Relaxed crystal structures

BaTiO3 (R3m), relaxed in LDA:
{"group": "R3m", "cell": {"a": 5.576, "c": 6.841}, "sites": [["Ba", "3a", 0, 0, 0], ["Ti", "3a", 0, 0, 0.4912], ["O", "9b", 0.1653, -0.1653, 0.3441]]}

Ba3CaTi4O12 (I4mm), relaxed in r2SCAN:
{"group": "I4mm", "cell": {"a": 7.833, "c": 8.341}, "sites": [["Ca", "2a", 0, 0, 0.025], ["Ba", "2a", 0, 0, 0.4678], ["Ba", "4b", 0, 0.5, -0.0316], ["Ti", "8c", 0.2544, 0.2544, 0.2304], ["O", "8c", 0.236, 0.236, 0.9463], ["O", "8d", 0.2451, 0, 0.21], ["O", "8d", 0.2524, 0, 0.6947]]}

Ba3CaTi4O12 (P4mm), relaxed in r2SCAN:
{"group": "P4mm", "cell": {"a": 7.867, "c": 4.101}, "sites": [["Ca", "1a", 0, 0, 0.08], ["Ba", "1b", 0.5, 0.5, -0.0067], ["Ba", "2c", 0.5, 0, -0.0089], ["Ti", "4d", 0.2463, 0.2463, 0.5113], ["O", "4d", 0.242, 0.242, 0.9533], ["O", "4e", 0.2437, 0, 0.4522], ["O", "4f", 0.2477, 0.5, 0.4726]]}

Ba3CaTi4O12 (P4mm), relaxed in r2SCAN:
{"group": "P4mm", "cell": {"a": 5.573, "c": 8.156}, "sites": [["Ca", "1a", 0, 0, 0.048], ["Ba", "1b", 0.5, 0.5, 0.0118], ["Ba", "1a", 0, 0, 0.5198], ["Ba", "1b", 0.5, 0.5, 0.5164], ["Ti", "2c", 0.5, 0, 0.2676], ["Ti", "2c", 0.5, 0, 0.7794], ["O", "2c", 0.5, 0, 1.0011], ["O", "2c", 0.5, 0, 0.4919], ["O", "4d", 0.2449, 0.2449, 0.2446], ["O", "4d", 0.25, 0.25, 0.757]]}

BaCaTi2O6 (I4mm), relaxed in r2SCAN:
{"group": "I4mm", "cell": {"a": 5.516, "c": 8.196}, "sites": [["Ba", "2a", 0, 0, 0], ["Ca", "2a", 0, 0, 0.5429], ["Ti", "4b", 0, 0.5, 0.2577], ["O", "4b", 0, 0.5, 0.9776], ["O", "8c", 0.2558, 0.2558, 0.228]]}

Ba3CaTi4O12 (Amm2), relaxed in r2SCAN:
{"group": "Amm2", "cell": {"a": 7.85, "b": 7.848, "c": 8.282}, "sites": [["Ba", "2a", 0, 0, 0], ["Ba", "2a", 0, 0, 0.4944], ["Ba", "2b", 0.5, 0, 0.4968], ["Ca", "2b", 0.5, 0, 0.0441], ["Ti", "8f", 0.2538, 0.2462, 0.7572], ["O", "4c", 0.2512, 0, 0.7254], ["O", "4c", 0.2554, 0, 0.236], ["O", "4d", 0, 0.2499, 0.2365], ["O", "4e", 0.5, 0.2423, 0.2247], ["O", "8f", 0.2593, 0.2388, 0.9752]]}

Ba3CaTi4O12 (Pmm2), relaxed in r2SCAN:
{"group": "Pmm2", "cell": {"a": 3.932, "b": 15.719, "c": 4.106}, "sites": [["Ba", "1a", 0, 0, 0], ["Ba", "2g", 0, 0.2543, 0.0004], ["Ca", "1b", 0, 0.5, 0.0826], ["Ti", "2h", 0.5, 0.1269, 0.5179], ["Ti", "2h", 0.5, 0.3806, 0.5215], ["O", "1c", 0.5, 0, 0.4802], ["O", "1d", 0.5, 0.5, 0.4368], ["O", "2g", 0, 0.127, 0.4761], ["O", "2g", 0, 0.382, 0.4666], ["O", "2h", 0.5, 0.1271, 0.9624], ["O", "2h", 0.5, 0.2535, 0.48], ["O", "2h", 0.5, 0.3846, 0.9598]]}

Ba2CaTi3O9 (Pmm2), relaxed in r2SCAN:
{"group": "Pmm2", "cell": {"a": 3.918, "b": 11.747, "c": 4.102}, "sites": [["Ca", "1a", 0, 0, 0.082], ["Ba", "2g", 0, 0.3294, 0.0011], ["Ti", "2h", 0.5, 0.1599, 0.5221], ["Ti", "1d", 0.5, 0.5, 0.5185], ["O", "1c", 0.5, 0, 0.4389], ["O", "2h", 0.5, 0.3303, 0.4817], ["O", "2g", 0, 0.1582, 0.4668], ["O", "1b", 0, 0.5, 0.476], ["O", "2h", 0.5, 0.1544, 0.9612], ["O", "1d", 0.5, 0.5, 0.9638]]}

BaSr3Ti4O12 (Cm), relaxed in r2SCAN:
{"group": "Cm", "cell": {"a": 5.569, "b": 5.561, "c": 15.78, "beta": 89.85}, "sites": [["Ba", "2a", 0, 0, 0], ["Sr", "2a", 0.0037, 0, 0.2536], ["Sr", "2a", 0.0049, 0, 0.5014], ["Sr", "2a", 0.0046, 0, 0.7486], ["Ti", "2a", 0.5066, 0, 0.1317], ["Ti", "2a", 0.5081, 0, 0.3785], ["Ti", "2a", 0.5082, 0, 0.6259], ["Ti", "2a", 0.508, 0, 0.8734], ["O", "2a", 0.4942, 0, 0.9951], ["O", "2a", 0.4898, 0, 0.2495], ["O", "2a", 0.4897, 0, 0.4971], ["O", "2a", 0.4901, 0, 0.7446], ["O", "4b", 0.2402, 0.2508, 0.1278], ["O", "4b", 0.2399, 0.2505, 0.3733], ["O", "4b", 0.2403, 0.2506, 0.6207], ["O", "4b", 0.2409, 0.251, 0.8667]]}

Ba3CaTi4O12 (Cm), relaxed in r2SCAN:
{"group": "Cm", "cell": {"a": 9.918, "b": 5.572, "c": 9.94, "beta": 111.92}, "sites": [["Ca", "2a", 0.969, 0, 0.006], ["Ba", "2a", 0.7373, 0, 0.23], ["Ba", "2a", 0.4916, 0, 0.4781], ["Ba", "2a", 0.2434, 0, 0.7308], ["Ti", "2a", 0.1132, 0, 0.3613], ["Ti", "2a", 0.8682, 0, 0.6166], ["Ti", "2a", 0.6119, 0, 0.8606], ["Ti", "2a", 0.356, 0, 0.1047], ["O", "2a", 0.2368, 0, 0.2067], ["O", "2a", -0.0006, 0, 0.4686], ["O", "2a", 0.7573, 0, 0.7246], ["O", "2a", 0.5028, 0, 0.9706], ["O", "4b", -0.0084, 0.2471, 0.2172], ["O", "4b", 0.7445, 0.251, 0.4716], ["O", "4b", 0.4985, 0.2485, 0.7222], ["O", "4b", 0.2542, 0.2567, 0.9704]]}

Ba2CaTi3O9 (Pmm2), relaxed in LDA:
{"group": "Pmm2", "cell": {"a": 3.878, "b": 11.613, "c": 3.971}, "sites": [["Ca", "1a", 0, 0, 0.07], ["Ba", "2g", 0, 0.3297, -0.0101], ["Ti", "2h", 0.5, 0.1605, 0.5086], ["Ti", "1d", 0.5, 0.5, 0.5009], ["O", "1c", 0.5, 0, 0.4357], ["O", "2h", 0.5, 0.3305, 0.475], ["O", "2g", 0, 0.1579, 0.4629], ["O", "1b", 0, 0.5, 0.472], ["O", "2h", 0.5, 0.1563, 0.9648], ["O", "1d", 0.5, 0.5, 0.968]]}

Ba2CaTi3O9 (Cmm2), relaxed in r2SCAN:
{"group": "Cmm2", "cell": {"a": 16.608, "b": 5.56, "c": 4.092}, "sites": [["Ca", "2a", 0, 0, 0.087], ["Ba", "4d", 0.333, 0, -0.0059], ["Ti", "4d", 0.1639, 0, 0.5144], ["Ti", "2b", 0, 0.5, 0.5147], ["O", "4d", 0.1601, 0, 0.9579], ["O", "2b", 0, 0.5, 0.9554], ["O", "8f", 0.0813, 0.2466, 0.4563], ["O", "4c", 0.25, 0.25, 0.4765]]}

Ba2CaTi3O9 (Amm2), relaxed in r2SCAN:
{"group": "Amm2", "cell": {"a": 11.764, "b": 5.623, "c": 5.671}, "sites": [["Ca", "2a", 0, 0, 0.05], ["Ba", "4c", 0.3295, 0, 0.0067], ["Ti", "4c", 0.1597, 0, 0.5222], ["Ti", "2b", 0.5, 0, 0.5188], ["O", "2a", 0, 0, 0.4729], ["O", "4c", 0.3303, 0, 0.4937], ["O", "8f", 0.156, 0.2514, 0.2364], ["O", "4e", 0.5, 0.2538, 0.2398]]}
